Relaxed surfaces of Hf3SiC (Cmcm)

Miller indices refer to the conventional cell with roughly a = 3.4 Å, b = 11.1 Å, c = 8.7 Å. A slab's termination, or an adsorbate's site, needn't be the most stable one. Unless it was free, the lattice is the bulk crystal's, which may come from another functional.

A (130) slab (10 C, 30 Hf and 10 Si atoms), relaxed in r2SCAN:
50
Lattice="7.5427 0 0 0 8.6725 0 0 0 26.2621" pbc="T T F"
Si 2.051 6.504 7.401
Hf 4.698 6.504 7.82
Hf 7.353 4.839 7.946
Hf 7.353 8.169 7.946
C 5.203 0.002 8.136
C 5.203 4.334 8.136
Si 0.809 2.168 8.333
Hf 2.993 0.442 8.417
Hf 2.993 3.894 8.417
Hf 5.658 2.168 8.695
Si 7.262 6.504 10.049
Hf 2.452 6.504 10.171
Hf 5.122 4.797 10.415
Hf 5.122 8.212 10.415
C 2.878 0.01 10.607
C 2.878 4.326 10.607
Hf 0.671 0.48 10.824
Hf 0.671 3.856 10.824
Hf 3.408 2.168 11.025
Si 6.113 2.168 11.308
Si 4.909 6.504 12.553
Hf 0.096 6.504 12.742
Hf 2.771 4.766 12.838
Hf 2.771 8.243 12.838
C 0.539 0 13.131
C 0.539 4.336 13.131
Hf 5.849 0.43 13.424
Hf 5.849 3.906 13.424
Hf 0.981 2.168 13.52
Si 3.711 2.168 13.709
Si 2.507 6.504 14.954
Hf 5.212 6.504 15.237
Hf 0.406 4.816 15.438
Hf 0.406 8.192 15.438
C 5.742 4.347 15.655
C 5.742 8.662 15.655
Hf 3.498 0.461 15.847
Hf 3.498 3.876 15.847
Hf 6.168 2.168 16.091
Si 1.358 2.168 16.213
Hf 2.962 6.504 17.567
Hf 5.627 4.778 17.845
Hf 5.627 8.23 17.845
Si 0.268 6.504 17.929
C 3.417 4.338 18.126
C 3.417 8.671 18.126
Hf 1.267 0.503 18.316
Hf 1.267 3.833 18.316
Hf 3.922 2.168 18.442
Si 6.568 2.168 18.861

A (011) slab (8 C, 24 Hf and 8 Si atoms), relaxed in r2SCAN:
40
Lattice="3.4264 0 0 0 14.04 0 0 0 27.8661" pbc="T T F"
Hf 0 13.157 7.619
Hf 1.713 10.518 7.654
Hf 0 2.856 8.36
C 1.713 4.263 8.654
C 0 11.319 8.795
Si 1.713 0.751 8.874
Si 1.713 7.904 8.858
Hf 0 5.73 9.269
Hf 1.713 12.239 10.095
Hf 0 9.537 10.199
Hf 1.713 3.492 10.875
Hf 0 0.778 10.978
Hf 1.713 7.245 11.666
C 1.713 1.693 12.235
Si 0 5.136 12.169
C 0 8.657 12.25
Si 0 12.182 12.251
Hf 1.713 10.082 12.804
Hf 0 2.533 13.491
Hf 1.713 13.871 13.524
Hf 0 7.837 14.342
Hf 1.713 5.134 14.375
Hf 0 11.625 15.062
C 0 5.975 15.631
Si 1.713 9.525 15.615
C 1.713 13.05 15.617
Si 1.713 2.531 15.697
Hf 0 0.423 16.2
Hf 1.713 6.89 16.889
Hf 0 4.175 16.991
Hf 1.713 12.17 17.667
Hf 0 9.468 17.771
Hf 1.713 1.938 18.597
Si 0 6.917 18.992
Si 0 13.804 19.008
C 1.713 10.389 19.071
C 0 3.404 19.212
Hf 1.713 4.812 19.507
Hf 1.713 8.551 20.247
Hf 0 11.19 20.212

A (010) slab (6 C, 18 Hf and 6 Si atoms), relaxed in r2SCAN:
30
Lattice="3.4264 0 0 0 8.6725 0 0 0 31.5958" pbc="T T F"
Si 0 6.504 7.706
Hf 1.713 4.766 8.826
Hf 1.713 8.243 8.826
Hf 0 2.168 9.815
C 0 0.021 10.255
C 0 4.316 10.255
Hf 0 6.504 10.865
Hf 1.713 0.413 11.766
Hf 1.713 3.923 11.766
Si 0 2.168 13.035
Si 1.713 6.504 13.015
Hf 0 4.775 14.343
Hf 0 8.233 14.343
Hf 1.713 2.168 15.165
C 1.713 0 15.798
C 1.713 4.336 15.798
Hf 1.713 6.504 16.431
Hf 0 0.439 17.252
Hf 0 3.897 17.252
Si 1.713 2.168 18.581
Si 0 6.504 18.561
Hf 1.713 4.749 19.83
Hf 1.713 8.259 19.83
Hf 0 2.168 20.731
C 0 4.357 21.341
C 0 8.652 21.341
Hf 0 6.504 21.781
Hf 1.713 0.429 22.77
Hf 1.713 3.907 22.77
Si 0 2.168 23.89

A (001) slab (4 C, 12 Hf and 4 Si atoms), relaxed in r2SCAN with the first 10 atoms held:
20
Lattice="3.4264 0 0 1.7132 5.5206 0 0 0 30.6229" pbc="T T F"
Si 3.426 2.777 11.836
Hf 1.713 4.894 11.836
Hf 1.713 1.453 13.558
C 0 0 14.004
Hf 3.426 4.068 14.45
Hf 3.426 0.627 16.172
Si 1.713 2.743 16.172
Hf 3.426 4.068 17.895
C 0 0 18.341
Hf 1.713 1.453 18.787
Si 1.713 2.703 7.537
Hf 3.426 0.622 7.605
Hf 3.426 4.055 9.177
C 3.426 0.019 9.678
Hf 1.713 1.44 10.146
Si 3.426 2.752 20.524
Hf 1.713 4.875 20.497
Hf 1.713 1.384 22.225
C 1.713 5.454 22.781
Hf 3.426 4.019 23.031
